Relaxed structures from a DFT study of Be on In's site at the P core of the 90° Shockley partial in InP (F-43m)

They can include metastable forms and reference structures, such as a clean host or a free molecule. Learned potentials proposed many of the starting structures, and made any amorphous part.

The defect in the dipole's cell (BeIn287P288, charge -1), relaxed in r2SCAN:
576
Lattice="20.4103 -20.5032 0.021 22.9027 20.5032 -0.0398 0 0 16.707" pbc="T T T"
P 11.419 -10.67 0.022
In 8.951 -6.366 0.016
P 30.776 -3.883 0.001
P 37.684 -3.932 -0.006
P 8.852 -3.811 0.015
P 23.705 -3.84 -0.006
In 3.961 -2.978 0.006
In 18.936 -2.985 -0.003
P 19.366 -0.45 -0.007
In 1.105 0.427 0.002
In 8.184 0.411 0.034
P 36.877 2.934 -0.009
P 22.072 2.99 -0.009
In 17.375 3.905 -0.004
In 24.49 3.862 -0.012
P 31.885 6.35 0.036
P 17.436 6.448 0.005
P 24.598 6.419 -0.005
In 34.307 7.248 -0.008
In 19.827 7.284 -0.004
In 27.021 7.26 0
P 19.835 9.835 0.004
P 27.053 9.823 -0.005
In 15.019 10.636 0.025
In 22.23 10.693 -0.009
In 29.472 10.683 0.007
P 14.952 13.183 0.05
P 29.439 13.246 -0.014
P 22.174 13.251 -0.015
In 17.345 14.021 -0.021
In 24.58 14.103 -0.021
In 19.628 17.489 -0.034
P 3.53 -0.44 0.065
In 31.866 3.765 0.107
In 14.545 0.602 0.196
In 33.173 -3.107 0.277
P 33.926 -0.629 0.896
In 12.055 0.603 1.462
P 35.999 -0.634 1.739
P 12.756 -3.716 1.929
In 12.678 -6.295 2.031
P 30.051 -0.512 2.004
In 25.395 0.438 1.989
In 40.842 0.446 2.037
P 11.423 3.045 2.011
In 6.755 3.899 2.03
In 13.779 3.963 2.041
In 9.064 7.288 2.028
In 23.218 17.508 2.048
P 22.836 20.056 2.045
P 17.622 -17.507 2.088
In 20.034 -16.648 2.094
P 19.913 -14.093 2.092
P 27.082 -14.059 2.066
In 15.032 -13.265 2.097
In 22.322 -13.239 2.09
P 15.041 -10.685 2.093
P 22.29 -10.683 2.088
P 29.447 -10.677 2.075
In 31.856 -9.885 2.078
In 10.217 -9.763 2.115
In 17.471 -9.821 2.093
In 24.692 -9.821 2.086
P 17.531 -7.254 2.097
P 24.732 -7.266 2.085
P 31.822 -7.349 2.059
P 10.235 -7.176 2.102
In 19.964 -6.405 2.086
In 27.137 -6.429 2.076
P 27.23 -3.869 2.078
P 5.22 -3.817 2.106
P 20.107 -3.844 2.096
In 29.631 -3.06 2.087
In 36.504 -3.149 2.098
In 22.535 -2.973 2.078
In 7.645 -2.913 2.141
In 15.285 -2.921 2.06
P 15.906 -0.433 2.119
P 22.952 -0.43 2.058
In 4.781 0.431 2.131
In 18.281 0.428 2.109
P 4.39 2.977 2.07
P 18.505 2.986 2.085
P 25.712 2.988 2.062
In 35.541 3.718 2.078
In 28.17 3.809 2.068
In 20.898 3.855 2.085
P 35.509 6.317 2.068
P 21.001 6.413 2.088
P 28.246 6.381 2.08
P 13.825 6.5 2.069
In 30.679 7.233 2.129
In 16.234 7.272 2.09
In 23.402 7.279 2.086
P 16.229 9.817 2.109
P 23.432 9.839 2.084
P 30.708 9.817 2.095
In 18.62 10.666 2.09
In 25.844 10.694 2.083
P 18.556 13.219 2.082
P 25.806 13.257 2.073
In 20.947 14.082 2.071
In 28.224 14.126 2.077
P 20.831 16.64 2.056
In 34.206 -6.551 2.21
P 33.034 2.877 2.248
P 7.236 -0.375 2.252
P 34.16 -4.009 2.405
In 32.351 0.404 2.647
P 12.319 -0.413 3.854
In 28.837 0.413 4.04
In 37.077 0.423 3.987
In 11.647 -2.879 4.088
P 26.449 -0.444 4.131
P 39.559 -0.439 4.055
P 14.913 2.992 4.119
P 36.847 2.968 4.148
P 7.873 3.106 4.141
In 39.287 3.838 4.13
In 10.264 3.945 4.112
P 10.252 6.484 4.12
P 24.433 16.646 4.141
In 19.629 17.523 4.132
P 21.226 -17.52 4.18
In 23.628 -16.659 4.183
P 16.277 -14.104 4.18
P 23.507 -14.106 4.179
In 18.699 -13.246 4.179
In 25.903 -13.249 4.172
P 11.425 -10.679 4.195
P 18.681 -10.685 4.178
P 25.855 -10.698 4.175
In 28.255 -9.872 4.17
In 13.839 -9.765 4.172
In 21.097 -9.831 4.177
P 21.15 -7.272 4.176
P 28.251 -7.331 4.177
P 13.87 -7.18 4.151
In 30.666 -6.6 4.19
In 16.325 -6.363 4.183
In 23.558 -6.406 4.173
In 9.031 -6.236 4.194
P 30.64 -4.075 4.172
P 37.696 -3.905 4.202
P 16.438 -3.798 4.19
P 23.693 -3.848 4.169
P 9.066 -3.629 4.199
In 3.934 -2.991 4.184
In 18.909 -2.966 4.18
In 26.101 -2.993 4.165
P 3.535 -0.448 4.174
P 19.367 -0.433 4.235
In 1.13 0.432 4.15
In 14.713 0.416 4.193
In 21.799 0.433 4.178
P 29.361 2.938 4.184
P 22.089 2.986 4.166
In 17.305 3.839 4.162
In 24.509 3.852 4.156
P 31.882 6.348 4.242
P 17.397 6.398 4.18
P 24.617 6.416 4.165
In 34.311 7.236 4.163
In 12.647 7.303 4.169
In 19.793 7.254 4.173
In 27.038 7.27 4.167
P 12.628 9.841 4.175
P 19.815 9.811 4.177
P 27.081 9.843 4.165
In 15.038 10.618 4.212
In 22.211 10.677 4.171
In 29.502 10.729 4.174
P 22.155 13.236 4.163
P 29.508 13.312 4.158
In 17.374 14.04 4.188
In 24.562 14.09 4.157
In 31.852 3.766 4.331
P 15.006 13.156 4.264
In 8.358 0.589 4.382
In 32.927 -3.136 4.487
P 32.254 -0.643 5.127
In 10.845 0.593 5.653
P 30.178 -0.646 5.954
P 36.121 -0.504 6.135
In 40.814 0.431 6.146
P 11.428 3.042 6.176
In 20.888 3.841 6.248
In 13.814 3.879 6.227
In 9.066 7.283 6.223
P 25.797 13.239 6.241
In 28.213 14.103 6.239
P 20.827 16.651 6.225
In 23.215 17.52 6.227
P 22.845 20.071 6.193
P 17.599 -17.518 6.261
In 20.018 -16.661 6.267
P 19.903 -14.103 6.27
P 27.081 -14.065 6.275
In 15.074 -13.221 6.269
In 22.314 -13.249 6.269
P 15.058 -10.654 6.257
P 22.281 -10.691 6.268
P 29.448 -10.677 6.264
In 31.851 -9.864 6.299
In 10.219 -9.767 6.281
In 17.487 -9.811 6.266
In 24.684 -9.829 6.263
P 17.544 -7.252 6.26
P 24.718 -7.275 6.267
P 31.821 -7.326 6.339
P 10.234 -7.179 6.278
In 27.126 -6.456 6.279
In 19.975 -6.404 6.27
In 12.677 -6.297 6.263
P 27.196 -3.901 6.266
P 5.2 -3.846 6.262
P 20.115 -3.848 6.258
P 12.744 -3.713 6.269
In 29.594 -3.147 6.259
In 36.498 -3.055 6.276
In 22.543 -2.982 6.264
In 7.612 -2.92 6.264
In 15.252 -2.906 6.299
P 6.99 -0.433 6.316
P 22.96 -0.441 6.265
In 4.621 0.425 6.297
In 18.122 0.435 6.307
In 25.369 0.452 6.252
P 4.381 2.982 6.258
P 18.481 2.981 6.254
P 25.693 2.999 6.256
In 28.137 3.838 6.253
In 35.636 3.841 6.279
In 6.756 3.89 6.258
P 13.818 6.438 6.252
P 20.996 6.403 6.257
P 28.236 6.402 6.265
P 35.558 6.404 6.254
In 16.218 7.255 6.274
In 23.4 7.266 6.25
In 30.665 7.261 6.307
P 16.225 9.803 6.304
P 23.429 9.827 6.254
P 30.703 9.836 6.27
In 18.618 10.651 6.269
In 25.842 10.678 6.251
P 18.565 13.203 6.277
In 20.948 14.09 6.252
In 34.216 -6.539 6.378
P 15.659 -0.368 6.414
P 33.219 2.936 6.432
P 34.185 -3.991 6.487
In 33.84 0.456 6.825
P 10.573 -0.434 8.029
In 29.145 0.397 8.215
In 37.356 0.4 8.169
In 25.898 -13.196 8.349
P 13.9 -7.228 8.328
P 16.488 -3.838 8.345
In 11.271 -2.901 8.26
P 39.743 -0.456 8.28
P 19.365 -0.45 8.344
P 26.65 -0.441 8.266
In 21.771 0.44 8.33
P 29.397 2.949 8.32
P 36.877 2.935 8.347
P 7.933 2.986 8.324
P 22.072 2.99 8.342
P 14.998 3.114 8.334
In 10.293 3.904 8.277
In 17.374 3.905 8.348
In 24.49 3.863 8.341
In 39.291 3.853 8.325
P 10.251 6.449 8.305
P 24.598 6.419 8.347
In 34.307 7.249 8.347
In 12.64 7.292 8.343
In 19.827 7.284 8.348
P 27.053 9.823 8.347
In 22.23 10.693 8.343
P 29.439 13.246 8.338
P 22.175 13.251 8.337
In 24.58 14.103 8.331
P 24.452 16.66 8.314
In 19.629 17.489 8.322
P 21.217 -17.521 8.357
In 23.615 -16.656 8.362
P 16.283 -14.09 8.362
P 23.512 -14.097 8.358
In 18.706 -13.234 8.362
P 11.419 -10.669 8.376
P 18.684 -10.673 8.36
P 25.876 -10.65 8.352
In 13.846 -9.798 8.352
In 21.103 -9.819 8.36
In 28.283 -9.812 8.356
P 21.167 -7.258 8.364
P 28.31 -7.263 8.368
In 8.951 -6.366 8.369
In 16.342 -6.392 8.35
In 23.59 -6.402 8.377
P 30.779 -3.885 8.383
P 37.685 -3.932 8.354
P 8.852 -3.811 8.368
P 23.711 -3.839 8.356
In 3.961 -2.978 8.359
In 18.936 -2.984 8.351
In 26.126 -2.974 8.361
P 3.53 -0.44 8.42
In 1.105 0.427 8.355
In 8.184 0.411 8.388
P 17.436 6.448 8.358
P 31.885 6.352 8.393
In 27.021 7.26 8.354
P 12.615 9.837 8.38
P 19.835 9.835 8.356
In 15.018 10.639 8.393
In 29.472 10.683 8.36
In 17.344 14.02 8.365
In 30.724 -6.462 8.487
In 14.544 0.601 8.548
In 31.867 3.769 8.471
P 14.951 13.184 8.478
In 33.175 -3.103 8.648
P 33.931 -0.625 9.253
In 12.055 0.601 9.815
P 36.004 -0.634 10.093
P 12.755 -3.717 10.282
In 25.392 0.439 10.346
P 17.625 -17.506 10.442
In 20.037 -16.645 10.448
P 19.919 -14.09 10.447
P 27.086 -14.053 10.421
In 22.328 -13.234 10.447
P 15.04 -10.686 10.447
P 22.301 -10.678 10.445
P 29.45 -10.669 10.438
In 17.469 -9.821 10.449
In 19.959 -6.404 10.447
In 12.676 -6.295 10.383
P 27.248 -3.878 10.441
In 22.533 -2.971 10.436
In 15.284 -2.923 10.412
P 30.064 -0.563 10.377
P 22.949 -0.427 10.412
In 40.844 0.447 10.393
P 4.393 2.981 10.424
P 11.423 3.042 10.367
P 18.505 2.985 10.436
P 25.71 2.99 10.416
In 35.539 3.715 10.434
In 28.167 3.812 10.429
In 6.756 3.905 10.386
In 20.898 3.855 10.436
In 13.782 3.954 10.399
P 35.508 6.315 10.422
P 21.002 6.412 10.439
P 28.245 6.383 10.436
P 13.833 6.486 10.437
In 9.067 7.302 10.387
In 16.238 7.27 10.447
In 23.403 7.279 10.438
P 23.434 9.839 10.435
P 30.707 9.818 10.449
In 18.624 10.662 10.447
In 25.845 10.695 10.435
P 18.572 13.215 10.448
P 25.808 13.258 10.424
In 20.957 14.084 10.428
In 28.225 14.127 10.43
P 20.834 16.641 10.41
In 23.221 17.511 10.403
P 22.839 20.059 10.401
In 15.031 -13.266 10.451
In 10.216 -9.763 10.469
In 24.705 -9.811 10.452
In 31.829 -9.783 10.483
P 17.527 -7.254 10.453
P 24.784 -7.259 10.46
P 10.233 -7.176 10.456
In 27.216 -6.446 10.519
P 5.221 -3.816 10.459
P 20.104 -3.842 10.45
In 36.501 -3.152 10.458
In 29.674 -3.135 10.534
In 7.645 -2.912 10.494
P 15.906 -0.435 10.47
In 4.782 0.434 10.485
In 18.28 0.428 10.461
In 30.677 7.235 10.485
P 16.236 9.813 10.47
In 34.107 -6.559 10.614
P 7.236 -0.375 10.606
P 33.033 2.866 10.605
P 31.687 -7.258 10.704
P 34.162 -4.011 10.765
In 32.351 0.388 11.014
P 12.319 -0.416 12.207
In 37.076 0.421 12.34
In 11.647 -2.88 12.441
P 39.56 -0.438 12.409
In 28.838 0.4 12.387
P 21.236 -17.51 12.534
In 23.637 -16.644 12.537
P 16.278 -14.104 12.533
P 23.527 -14.087 12.533
In 18.701 -13.244 12.532
In 25.925 -13.211 12.526
P 11.423 -10.681 12.548
P 18.683 -10.684 12.531
P 25.907 -10.656 12.529
In 13.837 -9.766 12.526
In 21.1 -9.828 12.53
In 28.303 -9.759 12.524
P 21.157 -7.27 12.529
P 13.866 -7.182 12.505
P 28.552 -7.231 12.533
Be 30.657 -6.55 12.544
In 16.319 -6.362 12.537
In 23.57 -6.409 12.526
In 9.031 -6.236 12.547
P 30.653 -4.342 12.536
P 16.435 -3.798 12.544
P 23.693 -3.849 12.521
In 3.936 -2.989 12.538
In 18.905 -2.964 12.532
In 26.105 -2.999 12.516
P 3.537 -0.446 12.528
P 26.446 -0.446 12.483
In 1.134 0.439 12.504
In 14.715 0.408 12.547
In 21.796 0.436 12.531
P 29.359 2.928 12.538
P 14.919 2.981 12.473
P 22.087 2.989 12.519
P 36.849 2.967 12.502
P 7.874 3.106 12.495
In 17.308 3.835 12.516
In 39.287 3.838 12.483
In 10.264 3.946 12.466
In 24.506 3.854 12.509
P 17.404 6.393 12.534
P 24.615 6.418 12.518
P 10.254 6.484 12.473
In 34.309 7.233 12.517
In 12.645 7.312 12.522
In 19.798 7.251 12.526
In 27.036 7.275 12.52
P 12.627 9.842 12.529
P 19.822 9.807 12.531
P 27.08 9.846 12.518
In 22.216 10.677 12.524
In 29.502 10.731 12.528
P 22.166 13.235 12.517
P 29.508 13.313 12.512
In 17.366 14.038 12.54
In 24.569 14.091 12.51
P 24.435 16.648 12.495
In 19.631 17.524 12.486
P 37.701 -3.907 12.556
P 9.066 -3.629 12.552
P 19.364 -0.432 12.589
P 31.88 6.344 12.596
In 15.032 10.624 12.565
P 15.004 13.159 12.616
In 8.359 0.59 12.735
In 31.848 3.761 12.683
In 32.864 -3.217 12.839
P 32.242 -0.697 13.473
In 10.845 0.592 14.005
P 30.163 -0.698 14.287
P 31.699 -7.231 14.405
In 27.201 -6.476 14.544
In 29.612 -3.221 14.533
P 36.119 -0.508 14.487
In 40.814 0.432 14.5
P 11.43 3.04 14.529
P 22.847 20.074 14.545
P 17.601 -17.517 14.614
In 20.02 -16.658 14.619
P 19.908 -14.1 14.622
P 27.086 -14.058 14.627
In 15.071 -13.225 14.621
In 22.32 -13.244 14.62
P 15.056 -10.657 14.61
P 22.291 -10.687 14.619
P 29.453 -10.668 14.608
In 10.218 -9.767 14.635
In 17.484 -9.812 14.617
In 24.694 -9.82 14.604
In 31.826 -9.76 14.601
P 17.539 -7.252 14.61
P 24.767 -7.27 14.599
P 10.233 -7.18 14.632
In 19.968 -6.404 14.615
In 12.675 -6.298 14.618
P 27.196 -3.914 14.612
P 5.2 -3.846 14.616
P 20.111 -3.847 14.609
P 12.743 -3.714 14.623
In 36.49 -3.061 14.622
In 22.538 -2.979 14.61
In 7.612 -2.919 14.618
P 22.956 -0.438 14.617
In 25.365 0.454 14.599
P 4.383 2.986 14.611
P 18.482 2.98 14.609
P 25.691 3.001 14.608
In 20.889 3.841 14.604
In 28.134 3.842 14.599
In 35.63 3.832 14.63
In 6.757 3.897 14.609
In 13.817 3.87 14.576
P 13.827 6.425 14.591
P 20.997 6.402 14.613
P 28.235 6.406 14.616
P 35.555 6.396 14.607
In 9.069 7.298 14.571
In 16.222 7.253 14.623
In 23.401 7.266 14.606
P 16.232 9.799 14.65
P 23.43 9.827 14.61
P 30.702 9.836 14.624
In 18.622 10.648 14.619
In 25.842 10.679 14.606
P 18.579 13.2 14.617
P 25.799 13.24 14.597
In 20.957 14.092 14.602
In 28.214 14.104 14.594
P 20.83 16.653 14.578
In 23.218 17.523 14.58
In 34.119 -6.552 14.683
In 15.251 -2.908 14.654
P 6.99 -0.432 14.669
In 4.623 0.428 14.65
In 18.122 0.434 14.662
In 30.665 7.261 14.66
P 34.185 -4.001 14.835
P 15.659 -0.37 14.771
P 33.214 2.916 14.778
In 33.826 0.428 15.159
P 10.574 -0.433 16.383
In 29.139 0.397 16.525
In 37.351 0.399 16.52
In 30.724 -6.461 16.625
In 11.271 -2.9 16.614
P 39.74 -0.456 16.632
P 26.645 -0.441 16.614
In 10.292 3.904 16.627
P 21.217 -17.521 16.71
In 23.615 -16.656 16.715
P 16.282 -14.09 16.714
P 23.512 -14.097 16.71
In 18.705 -13.235 16.713
In 25.898 -13.196 16.699
P 18.683 -10.673 16.71
P 25.876 -10.651 16.702
In 13.846 -9.799 16.705
In 21.102 -9.819 16.706
In 28.284 -9.813 16.692
P 21.165 -7.259 16.703
P 28.309 -7.264 16.698
P 13.899 -7.228 16.682
In 16.342 -6.392 16.704
In 23.588 -6.403 16.687
P 16.488 -3.838 16.7
In 26.118 -2.974 16.689
In 21.771 0.44 16.684
P 29.395 2.949 16.66
P 7.933 2.986 16.675
P 14.998 3.115 16.689
In 39.29 3.853 16.676
P 10.251 6.449 16.652
In 12.64 7.292 16.663
P 12.616 9.837 16.654
P 24.452 16.66 16.668
